Relaxed structures: BeCu2GeS4

In BeCu2GeS4, a fraction x of the S atoms was replaced by Se. Every composition used one cell of 8 atoms with 4 of these sites, and the atoms and the lattice relaxed.

BeCu2GeS4 (I-42m), relaxed in r2SCAN (our DFT code):
{"group": "I-42m", "cell": {"a": 5.072, "c": 10.663}, "sites": [["Be", "2a", 0, 0, 0], ["Cu", "4d", 0, 0.5, 0.25], ["Ge", "2b", 0, 0, 0.5], ["S", "8i", 0.2398, 0.2398, 0.8802]]}

BeCu2GeS4 (I-42m), relaxed in SOGGA (VASP):
{"group": "I-42m", "cell": {"a": 5.032, "c": 10.516}, "sites": [["Be", "2a", 0, 0, 0], ["Cu", "4d", 0, 0.5, 0.25], ["Ge", "2b", 0, 0, 0.5], ["S", "8i", 0.2381, 0.2381, 0.8788]]}

BeCu2GeS4 (I-42m), relaxed in r2SCAN+rVV10 (our DFT code):
{"group": "I-42m", "cell": {"a": 5.055, "c": 10.625}, "sites": [["Be", "2a", 0, 0, 0], ["Cu", "4d", 0, 0.5, 0.25], ["Ge", "2b", 0, 0, 0.5], ["S", "8i", 0.2395, 0.2395, 0.88]]}

BeCu2GeS4 (I-42m), relaxed in B1WC (VASP):
{"group": "I-42m", "cell": {"a": 5.028, "c": 10.62}, "sites": [["Be", "2a", 0, 0, 0], ["Cu", "4d", 0, 0.5, 0.25], ["Ge", "2b", 0, 0, 0.5], ["S", "8i", 0.2399, 0.2399, 0.8809]]}

BeCu2GeSeS3 (Cm), relaxed in PBEsol (our DFT code):
{"group": "Cm", "cell": {"a": 7.295, "b": 7.205, "c": 6.464, "beta": 124.26}, "sites": [["Be", "2a", 0.4862, 0.5, 0.9889], ["Cu", "4b", 0.0075, 0.2333, 0.5117], ["Ge", "2a", 0.0035, 0.5, 0.9969], ["S", "2a", 0.3812, 0.5, 0.2344], ["S", "4b", 0.3771, 0.2611, 0.7535], ["Se", "2a", 0.3599, 0, 0.2494]]}

BeCu2GeSeS3 (Cm), relaxed in SOGGA (VASP):
{"group": "Cm", "cell": {"a": 7.266, "b": 7.169, "c": 6.448, "beta": 124.23}, "sites": [["Be", "2a", 0.4865, 0.5, 0.9888], ["Cu", "4b", 0.0075, 0.2325, 0.5119], ["Ge", "2a", 0.0035, 0.5, 0.9968], ["S", "2a", 0.3803, 0.5, 0.2333], ["S", "4b", 0.3772, 0.2607, 0.7538], ["Se", "2a", 0.3602, 0, 0.2496]]}

BeCu2GeSeS3 (Cm), relaxed in r2SCAN+rVV10 (our DFT code):
{"group": "Cm", "cell": {"a": 7.294, "b": 7.204, "c": 6.498, "beta": 124.06}, "sites": [["Be", "2a", 0.4866, 0.5, 0.9893], ["Cu", "4b", 0.0073, 0.2329, 0.5114], ["Ge", "2a", 0.0033, 0.5, 0.9968], ["S", "2a", 0.3778, 0.5, 0.2314], ["S", "4b", 0.3785, 0.2595, 0.7563], ["Se", "2a", 0.3607, 0, 0.2471]]}

BeCu2GeSeS3 (Cm), relaxed in HSE06 (our DFT code):
{"group": "Cm", "cell": {"a": 7.313, "b": 7.216, "c": 6.583, "beta": 123.67}, "sites": [["Be", "2a", 0.4869, 0.5, 0.9899], ["Cu", "4b", 0.007, 0.2334, 0.5107], ["Ge", "2a", 0.0031, 0.5, 0.9969], ["S", "2a", 0.3735, 0.5, 0.2254], ["S", "4b", 0.3816, 0.2584, 0.7622], ["Se", "2a", 0.3592, 0, 0.2421]]}

BeCu2GeSe2S2 (C2), relaxed in r2SCAN (our DFT code):
{"group": "C2", "cell": {"a": 12.121, "b": 5.215, "c": 5.227, "beta": 115.45}, "sites": [["Be", "2a", 0, 0.0174, 0], ["Cu", "4c", 0.2497, 0.9966, 0.7821], ["Ge", "2b", 0, 0.4895, 0.5], ["S", "4c", 0.1176, 0.239, 0.8782], ["Se", "4c", 0.1249, 0.761, 0.3632]]}

BeCu2GeSe2S2 (C2), relaxed in PBEsol (our DFT code):
{"group": "C2", "cell": {"a": 12.001, "b": 5.195, "c": 5.21, "beta": 115.63}, "sites": [["Be", "2a", 0, 0.0177, 0], ["Cu", "4c", 0.2496, 0.9965, 0.7815], ["Ge", "2b", 0, 0.4893, 0.5], ["S", "4c", 0.1193, 0.237, 0.8821], ["Se", "4c", 0.1263, 0.7631, 0.3625]]}

BeCu2GeSe2S2 (C2), relaxed in SOGGA (VASP):
{"group": "C2", "cell": {"a": 11.976, "b": 5.172, "c": 5.186, "beta": 115.6}, "sites": [["Be", "2a", 0, 0.017, 0], ["Cu", "4c", 0.2496, 0.9967, 0.7827], ["Ge", "2b", 0, 0.4891, 0.5], ["S", "4c", 0.1188, 0.2373, 0.8813], ["Se", "4c", 0.1265, 0.7629, 0.3629]]}

BeCu2GeSe2S2 (C2), relaxed in r2SCAN+rVV10 (our DFT code):
{"group": "C2", "cell": {"a": 12.075, "b": 5.193, "c": 5.207, "beta": 115.44}, "sites": [["Be", "2a", 0, 0.0172, 0], ["Cu", "4c", 0.2497, 0.9966, 0.7823], ["Ge", "2b", 0, 0.4896, 0.5], ["S", "4c", 0.1177, 0.2387, 0.8786], ["Se", "4c", 0.1252, 0.7613, 0.3632]]}

BeCu2GeSe2S2 (C2), relaxed in HSE06 (our DFT code):
{"group": "C2", "cell": {"a": 12.251, "b": 5.206, "c": 5.216, "beta": 115.12}, "sites": [["Be", "2a", 0, 0.0169, 0], ["Cu", "4c", 0.2499, 0.9966, 0.7817], ["Ge", "2b", 0, 0.4901, 0.5], ["S", "4c", 0.1146, 0.2398, 0.874], ["Se", "4c", 0.1226, 0.7601, 0.3617]]}

BeCu2GeSe2S2 (C2), relaxed in B1WC (VASP):
{"group": "C2", "cell": {"a": 12.058, "b": 5.166, "c": 5.178, "beta": 115.38}, "sites": [["Be", "2a", 0, 0.0165, 0], ["Cu", "4c", 0.2498, 0.997, 0.782], ["Ge", "2b", 0, 0.4893, 0.5], ["S", "4c", 0.1167, 0.2392, 0.8769], ["Se", "4c", 0.1245, 0.7608, 0.3631]]}

BeCu2GeSe3S (Cm), relaxed in PBEsol (our DFT code):
{"group": "Cm", "cell": {"a": 7.432, "b": 7.514, "c": 6.614, "beta": 124.12}, "sites": [["Be", "2a", 0.4962, 0.5, 0.011], ["Cu", "4b", 0.4962, 0.2651, 0.4887], ["Ge", "2a", 0.0074, 0.5, 0.0034], ["S", "2a", 0.3832, 0.5, 0.2423], ["Se", "2a", 0.3655, 0, 0.2556], ["Se", "4b", 0.3777, 0.2654, 0.7551]]}

BeCu2GeSe3S (Cm), relaxed in SOGGA (VASP):
{"group": "Cm", "cell": {"a": 7.399, "b": 7.485, "c": 6.597, "beta": 124.06}, "sites": [["Be", "2a", 0.0035, 0, 0.9889], ["Cu", "4b", 0.0039, 0.2344, 0.5114], ["Ge", "2a", 0.4925, 0, 0.9966], ["S", "2a", 0.1177, 0, 0.7585], ["Se", "2a", 0.1341, 0.5, 0.7441], ["Se", "4b", 0.1221, 0.2348, 0.2446]]}

BeCu2GeSe3S (Cm), relaxed in r2SCAN+rVV10 (our DFT code):
{"group": "Cm", "cell": {"a": 7.426, "b": 7.507, "c": 6.646, "beta": 123.89}, "sites": [["Be", "2a", 0.0038, 0, 0.9894], ["Cu", "4b", 0.0037, 0.2344, 0.511], ["Ge", "2a", 0.4929, 0, 0.9966], ["S", "2a", 0.1204, 0, 0.761], ["Se", "2a", 0.1339, 0.5, 0.7467], ["Se", "4b", 0.1208, 0.2367, 0.2422]]}

BeCu2GeSe3S (Cm), relaxed in HSE06 (our DFT code):
{"group": "Cm", "cell": {"a": 7.436, "b": 7.525, "c": 6.729, "beta": 123.51}, "sites": [["Be", "2a", 0.0038, 0, 0.9899], ["Cu", "4b", 0.0035, 0.2346, 0.5105], ["Ge", "2a", 0.4933, 0, 0.9967], ["S", "2a", 0.1252, 0, 0.7675], ["Se", "2a", 0.135, 0.5, 0.7518], ["Se", "4b", 0.1179, 0.2381, 0.2365]]}

BeCu2GeSe4 (I-42m), relaxed in SOGGA (VASP):
{"group": "I-42m", "cell": {"a": 5.345, "c": 11.063}, "sites": [["Be", "2a", 0, 0, 0], ["Cu", "4d", 0, 0.5, 0.25], ["Ge", "2b", 0, 0, 0.5], ["Se", "8i", 0.2359, 0.2359, 0.8761]]}
